Relaxed point defects in Zr3SiO8 (I-42m)

Each is one defect in a periodic cell, named by the atoms that it adds and removes. Nearby atoms may have rearranged, and its site needn't be the most stable one. Unless it was free, the lattice is the bulk crystal's, which may come from another functional.

One interstitial Si atom (O64Si9Zr24, charge +4), loosely relaxed in r2SCAN:
97
Lattice="-9.9327 0 0 0 -9.9327 0 -4.9663 -4.9663 10.4552" pbc="T T T"
Si -7.449 -7.448 0.01
Si -2.482 -7.449 0.017
Si -7.448 -2.482 0.017
O -1.618 -3.347 0.697
O -3.368 -1.597 0.721
O -6.469 -8.43 0.923
O -8.428 -6.469 0.925
O -1.526 -8.48 0.952
O -3.442 -6.419 0.951
O -6.418 -3.441 0.95
O -8.478 -1.523 0.952
O -9.077 -9.074 1.683
O -4.044 -9.004 1.675
O -0.925 -5.89 1.674
O -5.823 -5.82 1.684
O -9.009 -4.041 1.672
O -5.893 -0.922 1.677
O -3.78 -3.779 1.81
O -1.189 -1.189 1.815
Si -2.483 -2.484 1.95
Zr -7.441 -9.871 2.585
Zr -5.037 -7.463 2.585
Zr -9.872 -7.436 2.585
Zr -7.469 -5.035 2.583
Zr -2.468 -9.671 2.702
Zr -2.505 -5.234 2.701
Zr -9.668 -2.465 2.705
Zr -5.232 -2.503 2.701
O -1.635 -3.336 3.211
O -3.332 -1.64 3.22
O -8.266 -11.397 3.631
O -6.487 -8.418 3.572
O -11.395 -8.272 3.63
O -3.506 -6.639 3.628
O -8.417 -6.487 3.574
O -6.635 -3.509 3.627
O -5.832 -11.045 4.326
O -3.862 -9.073 4.327
O -8.927 -8.93 4.335
O -5.975 -5.98 4.332
O -11.04 -5.837 4.323
O -9.069 -3.866 4.325
O -10.923 -10.929 4.402
O -3.98 -3.984 4.396
Si -4.922 -9.985 5.23
Zr -7.453 -7.455 5.234
Si -9.982 -4.925 5.229
Zr -12.416 -12.42 5.268
Zr -7.451 -12.42 5.319
Si -9.912 -9.916 5.255
Zr -12.416 -7.454 5.32
Si -4.99 -4.994 5.253
O -3.916 -10.992 6.088
O -5.93 -8.982 6.073
O -8.981 -5.93 6.08
O -10.991 -3.919 6.083
O -8.912 -10.907 6.155
O -10.904 -8.916 6.153
O -4 -5.995 6.151
O -5.993 -4.005 6.15
O -11.478 -11.48 6.939
O -6.476 -11.479 6.914
O -8.384 -8.387 6.873
O -3.431 -8.43 6.91
O -11.476 -6.481 6.914
O -6.519 -6.523 6.877
O -8.427 -3.434 6.911
O -3.428 -3.429 6.933
Zr -7.477 -9.95 7.802
Zr -9.949 -7.484 7.798
Zr -4.945 -7.417 7.806
Zr -7.411 -4.948 7.802
Zr -9.943 -12.412 7.862
Zr -4.949 -12.414 7.863
Zr -12.411 -9.946 7.862
Zr -12.413 -4.953 7.86
O -10.841 -13.989 8.785
O -5.912 -13.92 8.81
O -13.978 -10.851 8.792
O -8.98 -10.911 8.811
O -10.909 -8.984 8.81
O -6.005 -8.892 8.788
O -8.86 -6.037 8.811
O -13.917 -5.914 8.811
O -8.524 -8.525 9.415
O -6.37 -6.372 9.418
O -13.414 -13.418 9.597
O -8.451 -13.417 9.604
O -11.41 -11.415 9.6
O -6.444 -11.416 9.605
O -13.414 -8.45 9.604
O -11.412 -6.444 9.605
Si -7.474 -7.423 9.982
Zr -9.935 -9.937 10.41
Zr -4.986 -9.911 10.418
Zr -9.918 -4.98 10.424
Zr -4.959 -4.961 10.412

One interstitial Si atom (O64Si9Zr24, charge +3, atomic moments summing to 0.8 μB), loosely relaxed in r2SCAN:
97
Lattice="-9.9327 0 0 0 -9.9327 0 -4.9663 -4.9663 10.4552" pbc="T T T"
Si -2.484 -7.451 0.026
Si -7.45 -7.449 0
Si -7.449 -2.481 0.026
O -1.625 -3.341 0.682
O -3.374 -1.591 0.721
O -6.471 -8.427 0.919
O -8.426 -6.473 0.924
O -1.539 -8.475 0.968
O -3.431 -6.427 0.967
O -6.425 -3.428 0.967
O -8.472 -1.535 0.97
O -9.083 -9.08 1.699
O -4.046 -9.01 1.674
O -0.926 -5.882 1.67
O -5.819 -5.816 1.7
O -9.018 -4.041 1.669
O -5.889 -0.921 1.675
O -3.776 -3.774 1.81
O -1.193 -1.192 1.813
Si -2.482 -2.485 1.947
Zr -7.438 -9.867 2.572
Zr -5.038 -7.465 2.573
Zr -9.869 -7.43 2.57
Zr -7.473 -5.035 2.569
Zr -2.457 -9.665 2.697
Zr -2.516 -5.24 2.696
Zr -9.663 -2.453 2.698
Zr -5.238 -2.513 2.696
O -1.634 -3.336 3.205
O -3.33 -1.641 3.217
O -8.254 -11.394 3.642
O -6.49 -8.415 3.577
O -11.392 -8.26 3.638
O -3.507 -6.65 3.64
O -8.414 -6.489 3.582
O -6.645 -3.511 3.637
O -5.824 -11.051 4.327
O -3.855 -9.079 4.327
O -8.926 -8.931 4.34
O -5.972 -5.98 4.338
O -11.044 -5.831 4.325
O -9.074 -3.86 4.326
O -10.916 -10.923 4.396
O -3.982 -3.988 4.393
Si -4.917 -9.987 5.226
Zr -7.45 -7.455 5.225
Si -9.984 -4.921 5.226
Zr -12.416 -12.419 5.257
Zr -7.449 -12.42 5.32
Si -9.908 -9.913 5.255
Zr -12.416 -7.454 5.32
Si -4.991 -4.997 5.254
O -3.912 -10.993 6.088
O -5.923 -8.985 6.069
O -8.985 -5.922 6.082
O -10.992 -3.915 6.082
O -8.914 -10.907 6.156
O -10.901 -8.917 6.155
O -3.998 -5.991 6.155
O -5.989 -4.005 6.153
O -11.477 -11.48 6.929
O -6.474 -11.478 6.918
O -8.382 -8.386 6.871
O -3.428 -8.43 6.915
O -11.475 -6.479 6.918
O -6.518 -6.523 6.872
O -8.426 -3.432 6.917
O -3.426 -3.428 6.925
Zr -7.48 -9.95 7.806
Zr -9.949 -7.491 7.801
Zr -4.948 -7.416 7.809
Zr -7.406 -4.951 7.803
Zr -9.946 -12.411 7.866
Zr -4.946 -12.418 7.868
Zr -12.412 -9.951 7.867
Zr -12.419 -4.951 7.866
O -10.83 -14.001 8.781
O -5.916 -13.917 8.804
O -8.977 -10.916 8.807
O -13.985 -10.846 8.794
O -10.914 -8.982 8.804
O -5.992 -8.907 8.777
O -8.857 -6.042 8.816
O -13.914 -5.92 8.807
O -8.52 -8.521 9.401
O -6.375 -6.377 9.403
O -13.404 -13.409 9.578
O -8.45 -13.418 9.608
O -11.421 -11.427 9.579
O -6.449 -11.419 9.608
O -13.414 -8.448 9.608
O -11.413 -6.447 9.609
Si -7.49 -7.407 9.975
Zr -9.94 -9.942 10.424
Zr -4.995 -9.904 10.42
Zr -9.917 -4.983 10.431
Zr -4.955 -4.958 10.425

O in place of one Zr atom (O65Si8Zr23, charge +2, atomic moments summing to 1.7 μB), loosely relaxed in r2SCAN:
96
Lattice="-9.9327 0 0 0 -9.9327 0 -4.9663 -4.9663 10.4552" pbc="T T T"
Si -2.534 -7.422 0.025
Si -2.544 -2.476 0.019
O -8.354 -6.181 0.761
O -1.704 -8.565 0.868
O -6.601 -8.388 0.899
O -3.406 -6.327 0.931
O -1.619 -3.568 0.896
O -6.579 -3.438 0.867
O -8.526 -1.406 0.878
O -3.517 -1.418 0.876
O -9.081 -8.797 1.598
O -4.134 -8.95 1.676
O -5.868 -5.871 1.65
O -9.136 -4.002 1.665
O -4.158 -3.908 1.652
O -6.013 -0.856 1.66
O -0.951 -0.903 1.693
O -10.77 -6.026 2.068
Zr -7.474 -4.871 2.445
Zr -2.538 -9.877 2.549
Zr -7.597 -9.828 2.595
Zr -5.008 -7.415 2.641
Zr -2.72 -4.822 2.617
Zr -9.962 -2.421 2.645
Zr -5.064 -2.331 2.61
O -10.203 -6.552 3.098
O -8.342 -11.511 3.508
O -3.399 -11.496 3.507
O -3.292 -6.598 3.522
O -11.481 -3.452 3.535
O -6.453 -3.491 3.537
O -6.441 -8.493 3.567
O -8.065 -6.466 3.567
O -11.414 -8.492 3.678
O -10.878 -10.973 4.322
O -10.809 -5.916 4.332
O -3.919 -4.091 4.324
O -8.886 -3.957 4.306
O -5.902 -11.042 4.37
O -8.79 -9.077 4.381
O -3.968 -8.978 4.357
O -5.863 -6.113 4.352
Si -9.869 -10.004 5.224
Si -4.941 -10 5.228
Si -4.95 -5.033 5.239
Zr -7.407 -2.528 5.207
Zr -2.476 -2.52 5.209
Zr -7.408 -7.596 5.252
Zr -2.527 -7.564 5.278
Si -9.735 -4.879 5.342
O -8.918 -11.026 6.127
O -3.922 -10.985 6.093
O -5.977 -9.052 6.117
O -10.918 -9.02 6.072
O -8.872 -6.041 6.104
O -3.956 -6.038 6.11
O -10.964 -4.085 6.065
O -5.96 -4.047 6.09
O -8.467 -3.566 6.828
O -11.434 -11.556 6.866
O -8.412 -8.465 6.913
O -3.436 -8.464 6.921
O -11.446 -6.57 6.861
O -6.493 -6.59 6.925
O -3.418 -3.478 6.893
O -6.521 -11.577 6.962
Zr -12.367 -10.022 7.781
Zr -7.408 -9.972 7.824
Zr -12.384 -5.028 7.802
Zr -7.433 -5.044 7.813
Zr -4.924 -12.464 7.86
Zr -9.871 -12.416 7.876
Zr -9.898 -7.467 7.856
Zr -4.922 -7.45 7.883
O -13.971 -10.829 8.7
O -10.939 -13.926 8.762
O -6 -13.927 8.773
O -8.977 -10.828 8.782
O -10.931 -8.964 8.754
O -5.944 -8.97 8.774
O -9.033 -5.858 8.756
O -13.996 -5.829 8.75
O -11.398 -11.412 9.507
O -13.53 -13.293 9.607
O -8.575 -13.28 9.568
O -8.537 -8.379 9.568
O -13.517 -8.348 9.576
O -6.482 -6.465 9.601
O -11.479 -6.407 9.552
O -6.401 -11.399 9.713
Zr -10.003 -14.847 10.435
Zr -5.072 -14.837 10.448
Si -12.462 -12.311 10.427
Zr -14.854 -9.88 10.381
Zr -9.967 -9.883 10.411
Si -12.499 -7.361 10.447

O in place of one Zr atom (O65Si8Zr23, charge -2), loosely relaxed in r2SCAN:
96
Lattice="-9.9327 0 0 0 -9.9327 0 -4.9663 -4.9663 10.4552" pbc="T T T"
Zr -9.922 -5.141 0.04
Zr -4.989 -5.016 0.008
Si -2.511 -2.607 0.034
Zr -5.041 -0.059 0.018
Zr -0.034 -0.068 0.038
O -1.703 -8.758 0.757
O -6.476 -8.475 0.849
O -3.575 -6.586 0.847
O -8.381 -6.393 0.792
O -6.456 -3.553 0.841
O -1.574 -3.712 0.89
O -8.558 -1.713 0.867
O -3.519 -1.584 0.885
O -8.973 -9.15 1.53
O -4.082 -9.081 1.709
O -5.917 -5.955 1.667
O -9.102 -4.169 1.732
O -4.053 -4.076 1.737
O -0.986 -1.099 1.662
O -5.999 -0.966 1.684
O -1.113 -6.216 1.81
Zr -2.386 -9.888 2.541
Zr -7.517 -9.749 2.609
Zr -4.867 -7.412 2.589
O -10.438 -7.321 2.609
Zr -7.484 -5.069 2.635
Zr -9.782 -2.485 2.613
Zr -4.965 -2.44 2.614
Zr -2.431 -4.851 2.734
O -11.433 -8.086 3.319
O -8.315 -11.432 3.54
O -3.394 -11.401 3.517
O -6.388 -8.331 3.536
O -6.5 -3.425 3.519
O -3.415 -6.415 3.566
O -11.426 -3.264 3.551
O -8.315 -6.407 3.7
O -10.907 -10.721 4.306
O -3.802 -8.866 4.335
O -5.854 -5.916 4.342
O -3.888 -3.887 4.346
O -5.85 -10.908 4.377
O -8.689 -9.001 4.385
O -8.925 -3.868 4.368
O -11.094 -5.688 4.488
Zr -7.388 -12.364 5.207
Zr -12.363 -12.279 5.227
Si -4.862 -9.85 5.191
Si -9.832 -9.836 5.206
Zr -7.43 -7.388 5.165
Zr -12.345 -7.287 5.234
Si -4.898 -4.897 5.203
Si -9.921 -4.845 5.271
O -10.796 -8.727 5.991
O -8.93 -10.897 6.123
O -3.865 -10.816 6.102
O -5.838 -8.851 6.084
O -3.896 -5.856 6.118
O -5.878 -3.874 6.069
O -8.962 -5.863 6.171
O -10.838 -3.766 6.15
O -6.474 -11.427 6.916
O -11.423 -11.339 6.884
O -8.336 -8.339 6.936
O -3.36 -8.295 6.945
O -6.488 -6.449 6.899
O -8.324 -3.371 6.922
O -3.377 -3.34 6.905
O -11.455 -6.419 6.953
Zr -5.016 -12.502 7.838
Zr -9.973 -12.444 7.834
Zr -7.505 -9.944 7.839
Zr -9.963 -7.478 7.82
Zr -5.041 -7.514 7.849
Zr -7.549 -4.995 7.842
Zr -12.512 -9.932 7.856
Zr -12.511 -4.958 7.87
O -5.935 -14.054 8.727
O -14.005 -10.948 8.747
O -10.883 -9.038 8.719
O -10.907 -14.019 8.757
O -8.988 -10.91 8.775
O -5.911 -9.1 8.774
O -13.991 -5.98 8.785
O -9.023 -5.974 8.816
O -8.549 -13.458 9.506
O -13.435 -13.436 9.516
O -11.405 -11.491 9.519
O -6.453 -11.557 9.639
O -13.421 -8.597 9.572
O -8.488 -8.53 9.585
O -6.466 -6.622 9.589
O -11.487 -6.507 9.59
Si -7.522 -12.543 10.443
Si -12.437 -12.449 10.421
Si -12.452 -7.556 10.442

O in place of one Zr atom (O65Si8Zr23, charge -4), loosely relaxed in r2SCAN:
96
Lattice="-9.9327 0 0 0 -9.9327 0 -4.9663 -4.9663 10.4552" pbc="T T T"
Zr -9.81 -9.928 0.044
Zr -4.869 -4.988 0.013
Si -2.378 -2.543 0.008
Zr -4.918 -0.036 0.014
Zr -9.855 -5.115 0.07
O -1.531 -8.706 0.793
O -6.291 -8.443 0.808
O -8.207 -6.367 0.802
O -6.284 -3.501 0.828
O -3.399 -6.557 0.87
O -1.368 -3.531 0.87
O -8.382 -1.626 0.864
O -3.36 -1.525 0.866
O -8.792 -9.055 1.494
O -0.891 -5.995 1.579
O -0.798 -1.068 1.622
O -3.956 -9.078 1.691
O -5.783 -5.937 1.682
O -8.907 -4.112 1.699
O -3.914 -4.073 1.693
O -5.871 -0.958 1.699
Zr -2.279 -10.004 2.506
Zr -7.465 -9.86 2.628
Zr -4.851 -7.522 2.592
Zr -7.44 -5.186 2.632
Zr -2.285 -5.105 2.561
Zr -9.868 -2.615 2.593
Zr -4.967 -2.571 2.603
O -6.513 -8.249 3.443
O -8.458 -11.445 3.514
O -3.487 -11.373 3.501
O -10.497 -8.779 3.467
O -11.545 -3.386 3.481
O -6.61 -3.404 3.481
O -1.924 -8.3 3.561
O -3.504 -6.385 3.573
O -8.47 -6.42 3.688
O -11.033 -10.953 4.353
O -6.038 -10.855 4.379
O -4.162 -8.733 4.417
O -6.017 -5.869 4.355
O -11.129 -5.801 4.436
O -9.066 -3.863 4.381
O -4.113 -3.798 4.374
O -8.522 -9.125 4.514
Si -9.983 -9.786 5.024
Zr -7.548 -12.327 5.188
Zr -2.563 -12.32 5.161
Si -5.06 -9.835 5.24
Zr -7.54 -7.382 5.152
Si -5.056 -4.857 5.22
Zr -2.59 -7.289 5.276
Si -10.04 -4.883 5.251
O -10.934 -8.778 6.001
O -9.126 -10.924 6.076
O -4.031 -10.813 6.091
O -4.049 -5.829 6.116
O -6.068 -3.878 6.102
O -11.017 -3.842 6.124
O -6.046 -8.879 6.169
O -9.067 -5.859 6.173
O -11.591 -11.394 6.907
O -6.599 -11.398 6.898
O -8.443 -8.276 6.949
O -3.475 -8.289 6.947
O -6.565 -6.43 6.904
O -8.437 -3.352 6.902
O -3.509 -3.328 6.876
O -11.565 -6.41 6.954
Zr -5.073 -12.355 7.813
Zr -9.997 -12.289 7.778
Zr -12.475 -9.836 7.847
Zr -7.475 -9.798 7.815
Zr -10.016 -7.359 7.819
Zr -7.504 -4.878 7.833
Zr -12.467 -4.805 7.838
Zr -5.069 -7.376 7.873
O -10.797 -13.985 8.703
O -5.834 -14.014 8.7
O -10.795 -9.02 8.698
O -13.917 -10.922 8.752
O -8.899 -10.884 8.767
O -5.842 -9.053 8.764
O -8.928 -5.956 8.806
O -13.882 -5.929 8.782
O -8.405 -13.466 9.537
O -13.28 -13.403 9.509
O -11.27 -11.459 9.517
O -6.366 -6.548 9.54
O -6.352 -11.577 9.562
O -13.271 -8.549 9.575
O -8.34 -8.521 9.602
O -11.329 -6.497 9.58
Si -12.291 -12.424 10.422
Si -12.321 -7.514 10.448
Si -7.372 -12.534 10.454

O in place of one Zr atom (O65Si8Zr23, charge -6), loosely relaxed in r2SCAN:
96
Lattice="-9.9327 0 0 0 -9.9327 0 -4.9663 -4.9663 10.4552" pbc="T T T"
Zr -4.884 -4.961 0.013
Zr -4.952 -0.03 0.003
Zr -9.869 -5.017 0.052
O -1.59 -8.604 0.73
O -6.391 -8.448 0.839
O -8.253 -6.322 0.798
O -6.306 -3.482 0.798
O -1.348 -3.395 0.833
O -8.402 -1.544 0.806
O -3.442 -1.508 0.823
O -3.457 -6.496 0.853
O -8.913 -8.999 1.497
O -0.943 -5.88 1.543
O -0.883 -0.953 1.551
O -4.004 -9.005 1.666
O -5.821 -5.907 1.696
O -3.917 -4.054 1.698
O -8.92 -4.038 1.683
O -5.884 -0.945 1.689
Zr -2.324 -9.846 2.515
Zr -7.544 -9.852 2.568
Zr -4.918 -7.47 2.638
Zr -7.485 -5.131 2.624
Zr -2.315 -5.078 2.635
Zr -9.932 -2.485 2.558
Zr -4.922 -2.525 2.611
O -8.311 -11.549 3.414
O -3.413 -11.347 3.508
O -6.526 -8.332 3.486
O -3.36 -6.569 3.533
O -6.53 -3.451 3.461
O -11.522 -3.366 3.486
O -11.386 -8.517 3.583
O -8.449 -6.444 3.659
O -10.717 -11.05 4.111
O -5.994 -10.925 4.335
O -4.08 -8.863 4.343
O -5.929 -5.949 4.287
O -9.001 -3.892 4.343
O -4.039 -3.862 4.313
O -8.693 -9.205 4.352
O -11.084 -5.784 4.407
Zr -7.632 -7.485 5.13
Zr -7.499 -2.45 5.134
Zr -12.366 -12.155 5.194
Si -5.039 -9.891 5.198
Si -10.103 -9.794 5.163
Zr -12.271 -7.569 5.177
Si -10 -4.88 5.225
Si -4.994 -4.906 5.175
O -11.796 -9.866 5.743
O -10.301 -8.18 5.832
O -6.059 -3.921 6.012
O -4.135 -10.926 6.125
O -6.02 -8.916 6.097
O -4.03 -5.873 6.102
O -10.949 -3.835 6.105
O -9.199 -10.875 6.178
O -8.996 -5.815 6.162
O -6.536 -6.431 6.816
O -3.552 -3.379 6.788
O -6.622 -11.426 6.861
O -3.449 -8.297 6.914
O -11.563 -6.403 6.937
O -8.4 -3.353 6.871
O -8.265 -8.26 7.045
O -11.664 -11.685 7.168
Zr -5.03 -12.328 7.75
Zr -12.461 -9.893 7.799
Zr -9.973 -7.342 7.764
Zr -5.004 -7.337 7.769
Zr -7.473 -4.917 7.764
Zr -12.464 -4.806 7.753
Zr -9.923 -12.344 7.854
Zr -7.427 -9.838 7.857
O -10.79 -9.024 8.578
O -10.835 -14.002 8.735
O -5.865 -13.949 8.654
O -5.817 -8.977 8.74
O -13.903 -5.874 8.743
O -13.96 -10.891 8.75
O -8.91 -10.847 8.802
O -8.927 -5.894 8.775
O -8.479 -13.375 9.495
O -13.317 -13.342 9.481
O -6.423 -11.471 9.515
O -13.275 -8.505 9.547
O -6.426 -6.456 9.47
O -11.253 -11.43 9.608
O -8.349 -8.499 9.615
O -11.316 -6.497 9.565
Zr -14.836 -14.82 10.437
Si -12.334 -12.391 10.432
Si -7.439 -12.439 10.401
Si -12.334 -7.478 10.427
Si -7.369 -7.434 10.421

O in place of one Zr atom (O65Si8Zr23, charge +1, atomic moments summing to 0.8 μB), loosely relaxed in r2SCAN:
96
Lattice="-9.9327 0 0 0 -9.9327 0 -4.9663 -4.9663 10.4552" pbc="T T T"
Si -2.547 -7.427 0.03
Si -2.548 -2.477 0.015
Si -7.524 -2.409 0.001
O -8.361 -6.188 0.759
O -1.716 -8.576 0.865
O -6.607 -8.401 0.89
O -3.451 -6.347 0.922
O -1.611 -3.552 0.891
O -6.551 -3.435 0.866
O -8.52 -1.413 0.88
O -3.532 -1.433 0.869
O -9.089 -8.798 1.594
O -4.141 -8.949 1.678
O -5.894 -5.875 1.657
O -9.108 -3.988 1.677
O -4.142 -3.925 1.662
O -6.011 -0.858 1.676
O -0.949 -0.898 1.703
O -10.847 -6.008 1.984
Zr -7.515 -4.935 2.51
Zr -2.535 -9.851 2.551
Zr -7.594 -9.815 2.6
Zr -4.997 -7.392 2.646
Zr -2.684 -4.839 2.62
Zr -9.948 -2.416 2.645
Zr -5.063 -2.347 2.614
O -10.296 -6.616 3.028
O -8.326 -11.505 3.512
O -3.395 -11.489 3.498
O -3.309 -6.577 3.529
O -6.466 -3.494 3.539
O -11.472 -3.442 3.53
O -6.44 -8.469 3.556
O -8.182 -6.475 3.571
O -11.382 -8.515 3.688
O -10.86 -10.992 4.347
O -10.849 -5.93 4.31
O -3.908 -4.065 4.332
O -8.896 -3.946 4.316
O -5.892 -11.033 4.371
O -8.774 -9.088 4.388
O -3.946 -8.978 4.356
O -5.837 -6.094 4.353
Si -9.861 -9.998 5.231
Si -4.932 -9.99 5.231
Zr -7.423 -7.543 5.203
Si -4.927 -5.031 5.237
Zr -12.398 -2.513 5.203
Zr -7.393 -2.525 5.211
Zr -2.501 -7.551 5.256
Si -9.772 -4.917 5.287
O -8.904 -11.018 6.137
O -3.911 -10.975 6.095
O -10.9 -9.027 6.105
O -5.955 -9.029 6.115
O -8.878 -6.02 6.102
O -3.922 -6.021 6.117
O -10.955 -4.09 6.056
O -5.939 -4.037 6.09
O -11.43 -11.56 6.882
O -8.389 -8.441 6.903
O -3.415 -8.449 6.916
O -11.432 -6.573 6.861
O -6.486 -6.578 6.911
O -8.429 -3.54 6.85
O -3.405 -3.47 6.902
O -6.504 -11.561 6.962
Zr -12.369 -10.019 7.784
Zr -7.41 -9.961 7.819
Zr -12.388 -5.039 7.798
Zr -7.432 -5.049 7.815
Zr -4.919 -12.464 7.86
Zr -9.861 -12.42 7.874
Zr -9.891 -7.482 7.853
Zr -4.927 -7.468 7.869
O -13.975 -10.829 8.709
O -14.005 -5.841 8.749
O -10.937 -13.933 8.757
O -5.997 -13.928 8.774
O -8.985 -10.822 8.777
O -10.935 -8.965 8.767
O -5.942 -8.977 8.778
O -9.037 -5.866 8.753
O -11.403 -11.415 9.516
O -13.532 -13.3 9.602
O -8.58 -13.287 9.566
O -13.512 -8.357 9.579
O -8.532 -8.388 9.562
O -6.491 -6.454 9.606
O -11.487 -6.403 9.557
O -6.421 -11.399 9.717
Zr -10.005 -14.858 10.442
Si -12.47 -12.317 10.429
Zr -14.862 -9.888 10.417
Zr -9.98 -9.881 10.43
Zr -5.07 -14.845 10.451

O in place of one Zr atom (O65Si8Zr23, charge -1, atomic moments summing to 0.9 μB), loosely relaxed in r2SCAN:
96
Lattice="-9.9327 0 0 0 -9.9327 0 -4.9663 -4.9663 10.4552" pbc="T T T"
Zr -4.982 -5.013 0.001
Si -2.5 -2.617 0.041
Zr -5.044 -0.057 0.014
Zr -0.04 -0.08 0.029
O -1.697 -8.757 0.786
O -8.373 -6.39 0.783
O -6.458 -3.553 0.847
O -6.491 -8.48 0.854
O -3.498 -6.561 0.889
O -1.578 -3.746 0.898
O -8.55 -1.7 0.874
O -3.497 -1.58 0.899
O -9.016 -9.141 1.554
O -4.082 -9.085 1.703
O -5.899 -5.97 1.656
O -9.105 -4.183 1.727
O -4.07 -4.066 1.738
O -0.985 -1.115 1.664
O -6.007 -0.964 1.67
O -1.002 -6.306 1.907
Zr -2.418 -9.954 2.53
Zr -7.524 -9.751 2.606
O -10.374 -7.36 2.578
Zr -4.869 -7.434 2.592
Zr -7.468 -5.076 2.622
Zr -9.782 -2.501 2.62
Zr -5.007 -2.433 2.615
Zr -2.491 -4.829 2.744
O -11.275 -8.082 3.312
O -8.329 -11.426 3.544
O -3.411 -11.425 3.517
O -6.405 -8.325 3.531
O -6.518 -3.423 3.523
O -3.395 -6.448 3.566
O -11.441 -3.276 3.554
O -8.35 -6.432 3.658
O -10.929 -10.712 4.295
O -3.79 -8.87 4.325
O -5.884 -5.914 4.332
O -3.891 -3.924 4.334
O -5.858 -10.901 4.37
O -8.711 -8.988 4.379
O -8.94 -3.87 4.363
O -11.09 -5.704 4.475
Zr -7.395 -12.358 5.209
Zr -12.378 -12.282 5.236
Si -9.85 -9.834 5.201
Si -4.866 -9.846 5.188
Zr -7.442 -7.388 5.165
Si -4.926 -4.903 5.206
Zr -12.371 -7.271 5.268
Si -9.936 -4.839 5.272
O -10.826 -8.726 5.983
O -8.944 -10.888 6.125
O -3.868 -10.812 6.095
O -5.845 -8.839 6.073
O -3.922 -5.866 6.119
O -5.888 -3.868 6.072
O -8.969 -5.858 6.159
O -10.859 -3.769 6.153
O -6.48 -11.415 6.926
O -11.428 -11.34 6.876
O -8.354 -8.326 6.93
O -3.375 -8.286 6.941
O -6.5 -6.435 6.894
O -8.336 -3.36 6.917
O -3.395 -3.341 6.901
O -11.464 -6.404 6.951
Zr -5.026 -12.494 7.846
Zr -9.976 -12.431 7.838
Zr -12.499 -9.915 7.832
Zr -7.512 -9.921 7.828
Zr -9.973 -7.457 7.826
Zr -5.055 -7.487 7.842
Zr -7.555 -4.979 7.835
Zr -12.513 -4.939 7.877
O -5.947 -14.046 8.737
O -13.977 -10.942 8.732
O -10.871 -9.038 8.713
O -10.901 -14.016 8.759
O -8.96 -10.917 8.791
O -5.907 -9.094 8.757
O -13.986 -5.973 8.784
O -9.012 -5.97 8.822
O -13.434 -13.434 9.521
O -8.547 -13.442 9.515
O -11.383 -11.491 9.516
O -13.412 -8.588 9.571
O -8.485 -8.527 9.587
O -6.449 -6.638 9.597
O -11.472 -6.511 9.584
O -6.397 -11.563 9.698
Si -7.508 -12.548 10.447
Si -12.426 -12.444 10.41
Zr -14.843 -10.064 10.446
Si -12.443 -7.543 10.446

O in place of one Zr atom (O65Si8Zr23, charge -3, atomic moments summing to 0.9 μB), loosely relaxed in r2SCAN:
96
Lattice="-9.9327 0 0 0 -9.9327 0 -4.9663 -4.9663 10.4552" pbc="T T T"
Zr -9.872 -9.92 0.035
Zr -4.914 -4.973 0.023
Si -2.419 -2.521 0.013
Zr -4.98 -0.029 0.015
Zr -9.894 -5.096 0.085
O -1.615 -8.711 0.725
O -6.38 -8.451 0.838
O -8.254 -6.347 0.814
O -6.32 -3.486 0.821
O -3.451 -6.54 0.879
O -1.419 -3.515 0.879
O -8.423 -1.605 0.876
O -3.397 -1.493 0.883
O -8.875 -9.059 1.537
O -0.933 -5.959 1.596
O -0.866 -1.051 1.622
O -4.023 -9.052 1.677
O -5.836 -5.929 1.69
O -8.935 -4.08 1.698
O -3.944 -4.061 1.706
O -5.901 -0.963 1.697
Zr -2.366 -9.971 2.486
Zr -7.486 -9.853 2.614
Zr -4.879 -7.472 2.598
Zr -7.494 -5.168 2.647
Zr -2.296 -5.038 2.587
Zr -9.847 -2.549 2.591
Zr -4.965 -2.54 2.613
O -10.608 -8.6 3.106
O -1.871 -8.061 3.319
O -8.388 -11.476 3.54
O -3.43 -11.4 3.514
O -6.462 -8.325 3.505
O -6.555 -3.439 3.5
O -11.483 -3.346 3.521
O -3.503 -6.373 3.593
O -8.434 -6.488 3.679
O -10.954 -10.806 4.327
O -5.951 -10.915 4.377
O -3.995 -8.819 4.386
O -5.979 -5.911 4.353
O -8.986 -3.92 4.371
O -4.044 -3.815 4.382
O -8.642 -9.126 4.468
O -11.114 -5.774 4.457
Zr -7.463 -12.396 5.19
Zr -2.504 -12.323 5.195
Si -9.889 -9.889 5.223
Si -4.979 -9.867 5.22
Zr -7.511 -7.423 5.164
Si -5.004 -4.887 5.198
Zr -2.544 -7.269 5.274
Si -9.988 -4.891 5.264
O -10.876 -8.75 5.94
O -3.967 -10.836 6.109
O -5.968 -8.896 6.131
O -3.998 -5.848 6.119
O -6.007 -3.913 6.093
O -10.935 -3.826 6.136
O -9.034 -10.958 6.165
O -9.028 -5.894 6.178
O -11.509 -11.368 6.895
O -6.542 -11.426 6.89
O -8.413 -8.343 6.943
O -3.432 -8.299 6.942
O -6.539 -6.466 6.898
O -8.392 -3.383 6.909
O -3.451 -3.337 6.892
O -11.529 -6.415 6.954
Zr -9.968 -12.358 7.826
Zr -5.038 -12.393 7.83
Zr -7.463 -9.876 7.841
Zr -9.983 -7.392 7.823
Zr -7.498 -4.936 7.833
Zr -12.488 -9.875 7.865
Zr -5.046 -7.424 7.873
Zr -12.476 -4.861 7.863
O -10.85 -13.987 8.738
O -5.869 -14.012 8.699
O -10.823 -9.019 8.689
O -13.948 -10.92 8.769
O -8.937 -10.874 8.79
O -5.869 -9.05 8.775
O -13.927 -5.931 8.783
O -8.963 -5.944 8.812
O -13.349 -13.402 9.531
O -8.492 -13.418 9.51
O -11.32 -11.466 9.527
O -6.414 -11.542 9.547
O -6.411 -6.533 9.532
O -13.323 -8.524 9.569
O -8.394 -8.487 9.606
O -11.382 -6.479 9.575
Si -7.445 -12.503 10.425
Si -12.35 -12.416 10.434
Si -12.363 -7.502 10.449
